Relaxed structures from a DFT study of interstitial H in a stack of monoclinic HfO2(010) between TiN(001) electrodes with 7.5 more O per nm²

They can include metastable forms and reference structures, such as a clean host or a free molecule. Learned potentials proposed many of the starting structures, and made any amorphous part.

A periodic cell (HHf56N60O128Ti60), relaxed in r2SCAN:
305
Lattice="10.59 0 0 3.6134 10.0883 0 0.1705 -0.6816 30.7804" pbc="T T T"
Ti 1.584 4.252 0.029
Ti 12.76 8.498 0.043
Ti 3.893 5.984 0.052
Ti 3.3 1.739 0.17
N 10.1 4.85 0.221
N 5.961 5.502 0.249
N 8.299 7.244 0.163
N 9.597 0.38 0.342
N 1.23 2.179 0.324
N 7.583 3.11 0.342
N 3.595 3.868 0.305
N 12.44 6.389 0.269
N 4.269 7.99 0.347
N 10.715 8.903 0.261
N 5.313 1.448 0.358
N 6.589 9.711 0.354
Ti 10.03 4.736 2.14
Ti 8.327 7.241 2.108
Ti 7.7 3.031 2.242
Ti 9.464 0.51 2.294
N 7.403 0.929 2.259
Ti 5.353 1.353 2.34
Ti 1.184 2.19 2.319
N 12.103 4.296 2.282
N 8.027 5.159 2.308
Ti 5.989 5.554 2.284
N 3.908 5.965 2.318
Ti 12.414 6.394 2.316
N 12.752 8.482 2.332
Ti 10.667 8.918 2.269
Ti 6.607 9.697 2.331
N 0.935 0.064 2.373
N 3.274 1.761 2.354
N 9.75 2.626 2.397
N 5.645 3.463 2.402
Ti 3.628 3.874 2.372
N 10.36 6.816 2.385
N 6.303 7.628 2.393
Ti 4.252 8.055 2.373
N 8.646 9.315 2.37
Ti 12.085 4.306 4.44
Ti 0.911 0.089 4.49
N 9.45 0.508 4.465
Ti 7.399 0.916 4.47
N 5.342 1.341 4.473
Ti 3.285 1.767 4.462
N 1.218 2.194 4.465
Ti 9.741 2.642 4.465
N 7.712 3.042 4.485
Ti 5.673 3.468 4.523
N 3.579 3.875 4.471
N 10.065 4.719 4.456
Ti 8.049 5.135 4.493
N 5.98 5.549 4.47
Ti 3.897 5.971 4.48
N 12.419 6.398 4.478
Ti 10.365 6.813 4.462
N 8.339 7.225 4.5
Ti 6.311 7.626 4.525
N 4.223 8.069 4.484
Ti 12.728 8.488 4.458
N 10.695 8.901 4.465
Ti 8.662 9.297 4.485
N 6.595 9.748 4.487
N 0.929 0.089 6.605
Ti 9.435 0.501 6.624
Ti 5.334 1.331 6.615
N 3.271 1.78 6.581
Ti 1.207 2.234 6.626
N 9.766 2.622 6.592
N 5.653 3.457 6.625
Ti 3.539 3.891 6.582
N 12.095 4.316 6.568
N 8.046 5.135 6.569
Ti 5.985 5.567 6.614
N 3.898 5.978 6.645
Ti 4.184 8.072 6.589
N 12.745 8.491 6.576
N 8.651 9.322 6.567
Ti 6.626 9.747 6.623
N 7.396 0.928 6.673
Ti 7.76 3.015 6.653
Ti 12.406 6.399 6.686
N 10.373 6.79 6.668
N 6.291 7.651 6.674
Ti 10.697 8.922 6.688
Ti 8.373 7.209 6.777
Ti 10.079 4.704 6.866
N 9.483 0.415 8.601
N 5.258 1.435 8.584
N 1.243 2.192 8.607
N 3.568 3.925 8.608
N 10.695 8.896 8.642
N 6.612 9.753 8.638
N 7.693 3.051 8.68
Ti 5.649 3.473 8.677
N 5.971 5.531 8.694
N 12.439 6.497 8.695
N 8.302 7.209 8.74
N 4.207 8.073 8.655
Ti 0.915 0.114 8.796
N 10.091 4.685 8.794
Ti 3.913 5.958 8.89
Ti 6.245 7.671 8.888
Ti 7.437 0.872 9.039
Ti 3.261 1.842 9.18
Ti 10.343 6.902 9.296
Ti 12.793 8.43 9.269
Ti 9.678 2.601 9.487
Ti 1.596 4.058 9.5
Ti 8.48 9.646 9.501
Ti 7.991 5.051 9.594
O 6.389 0.407 10.531
O 1.11 0.378 10.553
O 8.618 1.296 10.607
O 3.857 0.838 10.737
O 2.772 3.016 10.681
O 5.635 3.192 10.717
O 10.901 3.066 10.819
O 3.937 5.862 10.826
O 11.299 7.825 10.807
O 6.055 7.895 10.821
H 5.51 2.239 10.871
O 9.306 6.171 10.868
O 8.624 3.72 10.975
O 11.97 5.288 10.988
O 13.631 8.41 11.012
O 6.88 5.462 11.078
O 8.54 8.598 11.098
Hf 4.81 9.066 11.928
Hf 10.275 4.704 11.968
Hf 5.141 4.759 12.023
Hf 10.235 9.154 12.048
Hf 12.855 6.792 12.118
Hf 7.58 7.044 12.169
Hf 2.984 1.847 12.337
Hf 8.333 2.087 12.409
O 1.484 0.7 13.076
O 6.82 0.841 13.053
O 4.444 3.2 13.235
O 6.094 5.941 13.322
O 11.379 5.854 13.311
O 9.76 3.271 13.422
O 3.49 5.628 13.405
O 3.666 8.172 13.442
O 11.655 8.332 13.39
O 6.348 8.387 13.397
O 1.857 3.167 13.502
O 7.087 3.32 13.488
O 8.748 5.71 13.453
O 9.016 8.25 13.49
O 9.406 0.793 13.611
O 4.133 0.764 13.669
Hf 5.714 1.936 14.419
Hf 11.039 1.901 14.422
Hf 10.238 6.947 14.543
Hf 4.924 6.981 14.562
Hf 3.062 4.155 14.865
Hf 8.367 4.206 14.909
Hf 7.595 9.234 14.896
Hf 12.886 9.227 14.864
O 0.379 0.194 15.58
O 5.69 0.22 15.586
O 4.721 5.266 15.651
O 10.007 5.286 15.697
O 4.295 2.799 15.936
O 1.647 2.8 15.992
O 6.947 2.82 15.977
O 9.597 2.805 15.984
O 3.49 7.848 16.038
O 6.149 7.879 15.967
O 11.455 7.878 15.956
O 8.792 7.853 16.051
O 12.695 5.3 16.247
O 3.029 0.228 16.348
O 8.328 0.23 16.325
O 7.391 5.325 16.279
Hf 5.737 4.205 17.044
Hf 11.033 4.186 17.052
Hf 4.918 9.259 17.065
Hf 10.222 9.259 17.052
Hf 3.047 1.94 17.475
Hf 8.345 1.937 17.475
Hf 7.519 6.989 17.506
Hf 12.808 6.971 17.492
O 1.332 0.886 18.168
O 6.63 0.882 18.169
O 5.811 5.916 18.197
O 11.115 5.907 18.197
O 4.476 3.32 18.497
O 9.771 3.32 18.52
O 3.656 8.37 18.549
O 1.833 3.333 18.607
O 7.128 3.335 18.602
O 6.306 8.376 18.599
O 8.956 8.379 18.551
O 11.605 8.367 18.595
O 3.169 5.907 18.927
O 8.463 5.912 18.933
O 3.975 0.884 18.961
O 9.271 0.875 18.956
Hf 5.7 1.943 19.637
Hf 10.99 1.939 19.643
Hf 4.875 6.987 19.643
Hf 10.174 6.987 19.642
Hf 3.106 4.201 20.076
Hf 8.399 4.2 20.077
Hf 7.581 9.25 20.077
Hf 12.872 9.245 20.08
O 0.395 0.214 20.755
O 5.688 0.225 20.76
O 4.814 5.279 20.788
O 10.11 5.275 20.785
O 1.676 2.813 21.122
O 6.968 2.819 21.123
O 6.149 7.855 21.111
O 11.444 7.854 21.117
O 4.324 2.817 21.168
O 9.617 2.809 21.166
O 3.506 7.867 21.216
O 8.802 7.868 21.197
O 7.458 5.279 21.519
O 12.76 5.274 21.518
O 3.038 0.215 21.553
O 8.331 0.217 21.551
Hf 5.763 4.213 22.224
Hf 11.054 4.2 22.215
Hf 4.934 9.247 22.244
Hf 10.227 9.253 22.243
Hf 3.061 1.931 22.657
Hf 8.349 1.929 22.668
Hf 7.539 7.003 22.664
Hf 12.834 6.986 22.674
O 1.334 0.873 23.368
O 6.626 0.873 23.389
O 11.18 5.867 23.439
O 5.881 5.882 23.463
O 4.49 3.337 23.678
O 9.778 3.334 23.665
O 6.333 8.388 23.724
O 8.975 8.387 23.733
O 11.623 8.371 23.748
O 1.829 3.308 23.757
O 7.116 3.31 23.762
O 3.681 8.387 23.773
O 8.57 5.91 24.02
O 3.982 0.904 24.147
O 9.261 0.88 24.14
O 3.261 5.913 24.054
Hf 10.973 1.95 24.825
Hf 4.914 7.019 24.839
Hf 10.211 6.993 24.811
Hf 5.68 1.96 24.856
Hf 3.056 4.211 25.167
Hf 8.33 4.248 25.167
Hf 7.544 9.284 25.297
Hf 12.857 9.255 25.312
O 10.838 0.321 26.042
O 5.565 0.307 26.106
O 9.542 2.94 26.222
O 11.496 7.874 26.242
O 6.144 7.988 26.206
O 1.625 2.789 26.331
O 6.9 2.867 26.33
O 4.303 2.996 26.275
O 4.501 5.54 26.29
O 9.826 5.483 26.261
O 8.831 7.928 26.297
O 12.472 5.246 26.401
O 7.204 5.337 26.408
O 3.548 7.958 26.449
O 8.156 0.275 26.698
O 2.89 0.363 26.67
Hf 10.258 9.111 27.333
Hf 4.993 9.272 27.349
Hf 10.984 4.156 27.521
Hf 5.707 4.411 27.594
Hf 8.309 2.068 27.678
Hf 2.813 6.453 27.731
Hf 8.3 6.502 27.743
Hf 3.171 2.106 27.792
O 10.026 2.627 28.613
O 4.926 2.814 28.714
O 11.666 5.695 28.651
O 6.599 5.921 28.716
O 9.955 7.487 28.745
O 0.629 0.304 28.938
O 1.93 3.289 28.91
O 7.254 3.405 28.917
O 9.241 5.044 28.857
O 4.048 5.355 28.902
O 7.676 8.131 28.904
O 13.004 7.923 29.043
O 5.253 8.179 29.047
O 6.315 -0.16 29.117
O 3.313 0.753 29.204
O 8.525 0.799 29.247
Ti 10.246 1.395 30.031
Ti 10.583 6.132 30.142
Ti 8.885 8.609 30.218
Ti 6.429 7.07 30.256
Ti 8.2 4.348 30.429
Ti 5.768 2.839 30.465
Ti 4.824 9.282 30.557
Ti 7.471 0.303 30.706

A periodic cell (HHf56N60O128Ti60), relaxed in r2SCAN:
305
Lattice="10.59 0 0 3.6134 10.0883 0 0.1705 -0.6816 30.7804" pbc="T T T"
Ti 1.596 4.239 0.034
Ti 3.901 5.963 0.05
Ti 12.787 8.481 0.039
Ti 3.315 1.726 0.166
N 10.11 4.827 0.215
N 5.974 5.475 0.246
N 8.309 7.231 0.167
N 9.602 0.371 0.339
N 1.242 2.161 0.321
N 7.606 3.08 0.331
N 3.611 3.849 0.296
N 12.457 6.37 0.263
N 4.279 7.977 0.339
N 10.729 8.883 0.255
N 5.327 1.433 0.359
N 6.606 9.698 0.35
Ti 10.048 4.712 2.137
Ti 8.341 7.22 2.129
Ti 7.717 3.015 2.233
Ti 10.677 8.893 2.235
Ti 9.471 0.485 2.302
N 7.414 0.903 2.261
Ti 5.374 1.318 2.339
Ti 1.195 2.17 2.313
N 12.117 4.273 2.27
N 8.039 5.132 2.295
Ti 6.005 5.53 2.263
N 3.928 5.943 2.305
Ti 12.423 6.379 2.317
N 12.763 8.464 2.323
Ti 6.618 9.684 2.321
N 0.953 0.042 2.363
N 3.287 1.739 2.351
N 9.761 2.607 2.39
N 5.663 3.443 2.392
Ti 3.636 3.855 2.37
N 10.377 6.798 2.37
N 6.314 7.608 2.382
Ti 4.28 8.031 2.365
N 8.664 9.297 2.365
Ti 12.1 4.283 4.427
Ti 0.925 0.066 4.485
N 9.464 0.486 4.458
Ti 7.411 0.899 4.483
N 5.355 1.325 4.487
Ti 3.307 1.744 4.458
N 1.23 2.171 4.455
Ti 9.746 2.617 4.461
N 7.72 3.011 4.486
Ti 5.687 3.433 4.491
N 3.601 3.847 4.46
N 10.075 4.696 4.453
Ti 8.055 5.1 4.483
N 5.996 5.522 4.47
Ti 3.925 5.942 4.466
N 12.441 6.372 4.461
Ti 10.382 6.789 4.461
N 8.353 7.199 4.496
Ti 6.322 7.615 4.514
N 4.234 8.05 4.467
Ti 12.741 8.468 4.451
N 10.712 8.879 4.454
Ti 8.682 9.277 4.491
N 6.614 9.723 4.486
N 12.772 8.459 6.543
N 0.942 0.071 6.593
Ti 9.45 0.474 6.588
Ti 5.345 1.3 6.638
N 3.275 1.765 6.573
Ti 1.218 2.226 6.599
N 9.77 2.603 6.573
N 5.666 3.436 6.615
Ti 3.577 3.861 6.55
N 12.113 4.29 6.556
N 8.053 5.098 6.57
Ti 5.999 5.526 6.642
N 3.916 5.952 6.623
Ti 12.426 6.363 6.605
N 10.395 6.752 6.617
Ti 4.222 8.041 6.56
N 8.673 9.286 6.564
Ti 6.636 9.733 6.638
N 7.402 0.891 6.703
Ti 7.75 3.014 6.686
Ti 8.373 7.185 6.676
N 6.301 7.627 6.667
Ti 10.089 4.679 6.82
Ti 10.712 8.863 6.759
N 9.502 0.403 8.595
N 5.188 1.474 8.605
N 1.221 2.211 8.6
N 3.551 3.925 8.596
N 4.227 8.06 8.64
N 10.892 8.758 8.617
N 6.603 9.732 8.631
N 7.709 3.012 8.695
N 5.949 5.536 8.667
N 12.48 6.402 8.688
N 8.313 6.976 8.74
Ti 0.924 0.116 8.773
N 10.136 4.652 8.786
Ti 5.641 3.418 8.888
Ti 3.899 5.9 8.882
Ti 6.16 7.665 8.891
Ti 7.529 0.835 9.01
Ti 3.16 1.997 9.17
Ti 12.856 8.434 9.244
Ti 12.141 4.126 9.445
Ti 10.614 6.725 9.364
Ti 9.713 2.594 9.515
H 8.52 7.628 9.504
Ti 8.007 5.048 9.618
Ti 4.701 -0.125 9.727
O 6.454 0.336 10.466
O 1.096 0.399 10.53
O 8.668 1.286 10.624
O 2.732 3.106 10.703
O 5.568 3.311 10.672
O 3.74 0.9 10.824
O 10.906 3.095 10.84
O 3.893 5.867 10.829
O 6.038 7.92 10.813
O 11.865 5.4 10.913
O 9.321 6.162 10.889
O 11.338 7.841 10.857
O 8.616 3.722 10.996
O 13.665 8.428 11.005
O 6.898 5.515 11.071
O 8.527 8.588 11.052
Hf 4.813 9.122 11.934
Hf 10.254 4.715 11.996
Hf 5.142 4.766 11.982
Hf 10.243 9.147 12.038
Hf 12.86 6.839 12.129
Hf 7.566 7.062 12.205
Hf 2.941 1.983 12.396
Hf 8.296 2.097 12.401
O 6.773 0.853 13.018
O 1.45 0.778 13.072
O 4.409 3.27 13.278
O 11.361 5.892 13.3
O 6.077 5.978 13.31
O 9.717 3.283 13.439
O 3.455 5.685 13.442
O 3.66 8.223 13.442
O 6.34 8.434 13.39
O 11.646 8.364 13.41
O 1.796 3.259 13.533
O 7.055 3.342 13.485
O 8.726 5.731 13.473
O 9.002 8.272 13.474
O 9.365 0.822 13.638
O 4.083 0.824 13.689
Hf 11.001 1.935 14.446
Hf 5.692 1.963 14.411
Hf 4.905 7.005 14.555
Hf 10.222 6.968 14.551
Hf 3.053 4.205 14.894
Hf 8.343 4.217 14.916
Hf 7.578 9.273 14.897
Hf 12.872 9.253 14.879
O 0.367 0.221 15.588
O 5.683 0.242 15.573
O 4.711 5.302 15.668
O 9.997 5.301 15.697
O 1.634 2.824 16.007
O 4.285 2.829 15.953
O 6.932 2.838 15.977
O 9.579 2.825 16
O 3.476 7.872 16.044
O 6.137 7.905 15.962
O 8.776 7.879 16.046
O 11.437 7.896 15.966
O 8.315 0.247 16.342
O 7.379 5.343 16.287
O 12.678 5.33 16.271
O 3.02 0.25 16.36
Hf 5.724 4.223 17.052
Hf 11.017 4.209 17.066
Hf 4.906 9.278 17.07
Hf 10.204 9.28 17.055
Hf 3.032 1.964 17.484
Hf 8.328 1.955 17.487
Hf 7.504 7.01 17.507
Hf 12.794 7 17.505
O 1.317 0.905 18.174
O 6.608 0.904 18.169
O 5.798 5.936 18.203
O 11.099 5.93 18.207
O 4.462 3.341 18.508
O 9.756 3.34 18.53
O 1.817 3.354 18.616
O 7.112 3.354 18.607
O 3.642 8.39 18.555
O 6.29 8.396 18.601
O 8.939 8.397 18.551
O 11.586 8.392 18.603
O 3.153 5.928 18.937
O 8.446 5.932 18.937
O 3.957 0.905 18.971
O 9.254 0.894 18.966
Hf 5.684 1.96 19.646
Hf 4.861 7.003 19.65
Hf 10.156 7.006 19.649
Hf 10.977 1.956 19.652
Hf 3.093 4.218 20.083
Hf 8.386 4.219 20.083
Hf 7.566 9.267 20.081
Hf 12.858 9.262 20.088
O 0.381 0.23 20.762
O 5.676 0.239 20.764
O 4.802 5.294 20.794
O 10.096 5.292 20.791
O 1.664 2.826 21.128
O 6.956 2.833 21.127
O 6.136 7.869 21.114
O 11.431 7.868 21.122
O 4.312 2.832 21.175
O 9.603 2.825 21.172
O 3.492 7.882 21.221
O 8.787 7.884 21.201
O 7.444 5.294 21.524
O 12.746 5.288 21.523
O 3.025 0.228 21.558
O 8.316 0.231 21.556
Hf 5.751 4.225 22.23
Hf 11.041 4.213 22.22
Hf 4.922 9.259 22.249
Hf 10.214 9.266 22.249
Hf 3.051 1.942 22.664
Hf 8.339 1.942 22.673
Hf 7.528 7.015 22.67
Hf 12.823 6.998 22.68
O 1.326 0.883 23.374
O 6.616 0.884 23.395
O 11.17 5.877 23.444
O 5.871 5.893 23.468
O 4.481 3.345 23.684
O 9.769 3.344 23.67
O 6.321 8.399 23.728
O 8.964 8.397 23.738
O 11.611 8.382 23.75
O 1.819 3.319 23.759
O 7.106 3.322 23.765
O 3.67 8.396 23.777
O 8.559 5.918 24.023
O 9.253 0.889 24.14
O 3.251 5.921 24.057
O 3.972 0.912 24.151
Hf 10.964 1.958 24.829
Hf 4.903 7.029 24.845
Hf 10.2 7.001 24.815
Hf 5.671 1.967 24.863
Hf 3.049 4.217 25.169
Hf 8.323 4.255 25.171
Hf 7.531 9.291 25.303
Hf 12.846 9.262 25.312
O 10.822 0.33 26.048
O 5.549 0.314 26.115
O 9.537 2.948 26.225
O 11.486 7.88 26.241
O 6.132 7.995 26.209
O 1.622 2.794 26.331
O 6.897 2.871 26.331
O 4.297 3.003 26.279
O 4.495 5.545 26.293
O 9.82 5.488 26.265
O 8.819 7.931 26.301
O 7.197 5.343 26.412
O 12.463 5.251 26.4
O 3.538 7.962 26.45
O 8.138 0.281 26.688
O 2.873 0.368 26.671
Hf 10.248 9.113 27.333
Hf 4.978 9.278 27.354
Hf 10.984 4.155 27.526
Hf 5.705 4.411 27.598
Hf 8.311 2.067 27.677
Hf 2.818 6.446 27.73
Hf 8.303 6.498 27.747
Hf 3.171 2.104 27.795
O 10.028 2.621 28.613
O 4.937 2.802 28.709
O 11.672 5.693 28.653
O 6.603 5.919 28.722
O 9.959 7.481 28.745
O 0.63 0.309 28.945
O 1.932 3.285 28.909
O 7.26 3.4 28.918
O 9.248 5.038 28.858
O 4.055 5.341 28.896
O 7.682 8.126 28.907
O 13.021 7.917 29.041
O 5.261 8.186 29.048
O 6.324 -0.168 29.122
O 3.324 0.745 29.201
O 8.538 0.78 29.231
Ti 10.241 1.402 30.047
Ti 10.59 6.126 30.146
Ti 8.889 8.594 30.225
Ti 6.433 7.073 30.255
Ti 8.217 4.339 30.43
Ti 5.782 2.819 30.457
Ti 4.827 9.292 30.558
Ti 7.49 0.288 30.692
